Relaxed structures: Fm-3m PrH2(110) on F-43m BN(110)

4 cells of PrH2(110) on 9 of BN(110), with [1-10] along [1-1-4]; the film is strained by −2.3% and −2.3% in the plane and +1.3% along its normal. The learned potential PET-MAD placed the film on the substrate, for up to three pairs of terminations. DFT then relaxed up to 6 Å on each side of the interface, with the rest of the substrate held and the rest of the film rigid, and the same atoms of each slab alone.

The interface (99 B, 48 H, 99 N and 24 Pr atoms), relaxed in r2SCAN+rVV10:
270
Lattice="2.5531 7.2211 0 -10.2122 3.6106 0 0 0 40.32" pbc="T T F"
N -6.383 2.765 7.405
N -3.83 2.765 7.405
N -1.277 2.765 7.405
N -8.936 6.375 7.405
N -6.383 6.375 7.405
N -3.83 6.375 7.405
N -1.277 6.375 7.405
N 1.276 6.375 7.405
N -6.383 9.986 7.405
B -7.66 3.421 7.624
B -5.107 3.421 7.624
B -2.554 3.421 7.624
B 0 3.421 7.624
B -7.66 7.031 7.624
B -5.107 7.031 7.624
B -2.554 7.031 7.624
B -0.001 7.031 7.624
B -7.66 10.642 7.624
N -2.553 0.923 8.646
N 0 0.923 8.646
B -3.83 1.801 8.628
B -1.277 1.801 8.628
N -7.66 4.534 8.646
N -5.106 4.534 8.646
N -2.553 4.534 8.646
N 0 4.534 8.646
B -8.936 5.412 8.628
B -6.383 5.412 8.628
B -3.83 5.412 8.628
B -1.277 5.412 8.628
B 1.276 5.412 8.628
N -7.66 8.144 8.646
N -5.106 8.144 8.646
N -2.553 8.144 8.646
B -6.383 9.022 8.628
B -3.83 9.022 8.628
N -6.383 2.706 9.953
N -3.83 2.706 9.953
N -1.277 2.706 9.953
B -7.659 3.607 9.969
B -5.106 3.607 9.969
B -2.553 3.607 9.969
B 0 3.607 9.969
N -8.936 6.317 9.953
N -6.383 6.317 9.953
N -3.83 6.317 9.953
N -1.277 6.317 9.953
N 1.276 6.317 9.953
B -7.659 7.217 9.969
B -5.106 7.217 9.969
B -2.553 7.217 9.969
B 0 7.217 9.969
N -6.383 9.928 9.953
B -7.659 10.828 9.969
N -2.553 0.903 11.221
N 0 0.903 11.221
B -3.83 1.805 11.221
B -1.276 1.805 11.221
N -7.659 4.513 11.221
N -5.106 4.513 11.221
N -2.553 4.513 11.221
N 0 4.513 11.221
B -8.936 5.416 11.221
B -6.383 5.416 11.221
B -3.83 5.416 11.221
B -1.277 5.416 11.221
B 1.277 5.416 11.221
N -7.659 8.124 11.221
N -5.106 8.124 11.221
N -2.553 8.124 11.221
B -6.383 9.026 11.221
B -3.83 9.026 11.221
B 0 0 12.498
N -6.383 2.708 12.498
N -3.83 2.708 12.498
N -1.277 2.708 12.498
B -7.659 3.611 12.498
B -5.106 3.611 12.498
B -2.553 3.611 12.498
B 0 3.611 12.498
N -8.936 6.319 12.498
N -6.383 6.319 12.498
N -3.83 6.319 12.498
N -1.276 6.319 12.498
N 1.277 6.319 12.498
B -7.659 7.221 12.498
B -5.106 7.221 12.498
B -2.553 7.221 12.498
B 0 7.221 12.498
N -6.383 9.929 12.498
N -2.553 0.903 13.774
N 0 0.903 13.774
B -3.83 1.805 13.774
B -1.276 1.805 13.774
N -7.659 4.513 13.774
N -5.106 4.513 13.774
N -2.553 4.513 13.774
N 0 4.513 13.774
B -8.936 5.416 13.774
B -6.383 5.416 13.774
B -3.83 5.416 13.774
B -1.277 5.416 13.774
B 1.277 5.416 13.774
N -7.659 8.124 13.774
N -5.106 8.124 13.774
N -2.553 8.124 13.774
B -6.383 9.026 13.774
B -3.83 9.026 13.774
B 0 0 15.051
N -6.383 2.708 15.051
N -3.83 2.708 15.051
N -1.277 2.708 15.051
B -7.659 3.611 15.051
B -5.106 3.611 15.051
B -2.553 3.611 15.051
B 0 3.611 15.051
N -8.936 6.319 15.051
N -6.383 6.319 15.051
N -3.83 6.319 15.051
N -1.276 6.319 15.051
N 1.277 6.319 15.051
B -7.659 7.221 15.051
B -5.106 7.221 15.051
B -2.553 7.221 15.051
B 0 7.221 15.051
N -6.383 9.929 15.051
N -2.553 0.903 16.327
N 0 0.903 16.327
B -3.83 1.805 16.327
B -1.276 1.805 16.327
N -7.659 4.513 16.327
N -5.106 4.513 16.327
N -2.553 4.513 16.327
N 0 4.513 16.327
B -8.936 5.416 16.327
B -6.383 5.416 16.327
B -3.83 5.416 16.327
B -1.277 5.416 16.327
B 1.277 5.416 16.327
N -7.659 8.124 16.327
N -5.106 8.124 16.327
N -2.553 8.124 16.327
B -6.383 9.026 16.327
B -3.83 9.026 16.327
N -6.385 2.701 17.594
N -3.823 2.711 17.598
N -1.279 2.705 17.603
B -7.659 3.601 17.584
B -5.107 3.608 17.59
B -2.547 3.612 17.593
B 0.002 3.598 17.591
N -8.939 6.311 17.605
N -6.38 6.314 17.601
N -3.825 6.321 17.595
N -1.27 6.316 17.601
N 1.27 6.312 17.603
B -7.66 7.219 17.62
B -5.11 7.215 17.593
B -2.549 7.217 17.579
B 0.003 7.213 17.589
B 2.548 7.207 17.587
N -6.383 9.921 17.601
N -2.556 0.92 18.91
N -0.001 0.912 18.894
B -3.828 1.813 18.912
B -1.281 1.795 18.929
N -7.655 4.53 18.894
N -5.099 4.532 18.898
N -2.546 4.542 18.891
N 0.008 4.513 18.919
B -8.93 5.412 18.916
B -6.378 5.426 18.929
B -3.818 5.412 18.916
B -1.265 5.397 18.915
B 1.293 5.388 18.932
N -7.661 8.124 18.909
N -5.114 8.123 18.911
N -2.554 8.161 18.877
B -6.401 8.996 18.911
B -3.845 9.021 18.92
B -7.65 3.429 19.923
B -5.121 3.437 19.932
B -2.549 7.071 19.87
B -7.673 10.671 19.934
B -0.009 3.398 19.969
B -2.547 3.489 19.97
B -5.106 7.01 19.967
B 0.02 7.057 19.965
N -6.389 2.765 20.132
N -3.835 2.773 20.144
N -8.958 6.315 20.148
N -1.271 6.39 20.147
N -1.296 2.749 20.164
N -6.366 6.33 20.168
N -3.792 6.393 20.159
N 1.288 6.363 20.17
B -7.658 7.143 20.182
N -6.394 9.986 20.157
Pr -8.211 5.348 22.434
H 0.016 0.32 22.535
H -0.092 7.899 22.488
Pr -7.093 8.833 22.453
Pr -3.2 2.978 22.646
Pr -2.103 6.582 22.639
H -7.729 3.011 22.74
H -1.349 4.411 22.709
H -2.605 8.88 22.7
H 1.259 3.852 22.753
H -3.93 5.197 22.793
H -6.456 6.643 22.907
Pr -1.316 0.504 24.528
Pr -6.435 2.313 24.544
H -4.489 3.615 24.549
H -7.105 4.613 24.536
H -9.541 5.466 24.472
H 1.917 5.487 24.506
H -0.723 6.374 24.534
H -5.844 8.237 24.519
H -1.953 2.726 24.594
Pr -0.045 4.118 24.614
Pr -5.163 5.915 24.625
H -3.248 7.244 24.584
H -0.073 0.08 26.521
H -2.56 0.927 26.545
H -7.683 2.765 26.545
H -5.187 1.863 26.559
Pr -3.24 3.199 26.562
H 1.219 3.68 26.578
H -1.309 4.555 26.592
Pr -8.341 5.035 26.576
H -3.894 5.46 26.595
H -6.416 6.384 26.587
Pr -1.964 6.815 26.574
Pr -7.065 8.64 26.573
Pr -1.322 0.505 28.513
H 0.645 1.842 28.528
Pr -6.428 2.311 28.513
H -2.019 2.784 28.529
H -4.461 3.647 28.528
Pr -0.046 4.116 28.513
H -7.125 4.589 28.529
H 1.921 5.452 28.528
Pr -5.152 5.921 28.513
H -0.742 6.394 28.529
H -3.185 7.258 28.528
H -5.848 8.2 28.529
H -0.092 0.073 30.558
H -2.56 0.943 30.557
H -5.199 1.879 30.558
H -7.666 2.748 30.557
Pr -3.239 3.215 30.583
H 1.184 3.684 30.558
H -1.284 4.554 30.557
Pr -8.346 5.02 30.583
H -3.922 5.489 30.558
H -6.39 6.359 30.557
Pr -1.963 6.825 30.583
Pr -7.069 8.63 30.583
Pr -1.328 0.506 32.418
Pr -6.434 2.311 32.418
Pr -0.052 4.116 32.418
Pr -5.158 5.922 32.418
H 0.577 1.861 32.653
H -1.96 2.757 32.668
H -4.529 3.666 32.653
H -7.066 4.563 32.668
H 1.853 5.471 32.653
H -0.684 6.368 32.668
H -3.253 7.277 32.653
H -5.79 8.173 32.668

The strained slab of Fm-3m PrH2(110) alone (48 H and 24 Pr atoms), relaxed in r2SCAN+rVV10:
72
Lattice="2.5531 7.2211 0 -10.2122 3.6106 0 0 0 24" pbc="T T F"
H 0.681 3.489 7.026
H -1.894 4.4 7.028
H -4.425 5.294 7.027
H -7 6.205 7.028
H 1.958 7.099 7.027
H -0.618 8.01 7.028
H -3.149 8.905 7.027
H -5.724 9.816 7.028
Pr -3.797 3.042 7.237
Pr -8.904 4.847 7.237
Pr -2.521 6.652 7.237
Pr -7.627 8.457 7.237
H 0.053 1.681 9.042
H -2.541 2.598 9.042
H -5.053 3.486 9.042
Pr -0.606 3.944 9.029
H -7.648 4.403 9.042
H 1.33 5.291 9.042
Pr -5.712 5.75 9.029
H -1.265 6.208 9.041
H -3.776 7.096 9.042
Pr 0.671 7.555 9.029
H -6.371 8.014 9.042
Pr -4.435 9.36 9.029
Pr -3.796 3.041 11.05
H 0.628 3.508 11.052
H -1.838 4.38 11.052
Pr -8.903 4.847 11.05
H -4.478 5.313 11.052
H -6.945 6.185 11.052
Pr -2.52 6.652 11.05
H 1.905 7.119 11.052
H -0.562 7.991 11.052
Pr -7.626 8.457 11.05
H -3.202 8.924 11.052
H -5.668 9.796 11.052
H 0.087 1.669 13.025
H -2.577 2.61 13.027
H -5.019 3.474 13.025
Pr -0.604 3.943 13.011
H -7.683 4.416 13.027
H 1.363 5.279 13.025
Pr -5.71 5.748 13.011
H -1.301 6.221 13.027
H -3.743 7.085 13.025
Pr 0.673 7.553 13.011
H -6.407 8.026 13.027
Pr -4.434 9.359 13.011
Pr -3.798 3.041 15.081
H 0.626 3.511 15.056
H -1.842 4.38 15.055
Pr -8.904 4.847 15.081
H -4.48 5.316 15.056
H -6.948 6.186 15.055
Pr -2.521 6.652 15.081
H 1.903 7.121 15.056
H -0.565 7.991 15.055
Pr -7.627 8.457 15.081
H -3.204 8.927 15.056
H -5.671 9.796 15.055
Pr -0.61 3.943 16.916
Pr -5.716 5.748 16.916
Pr 0.667 7.554 16.916
Pr -4.439 9.359 16.916
H 0.019 1.688 17.151
H -2.518 2.584 17.166
H -5.087 3.493 17.151
H -7.625 4.389 17.166
H 1.295 5.298 17.151
H -1.242 6.195 17.166
H -3.811 7.103 17.151
H -6.348 8 17.166
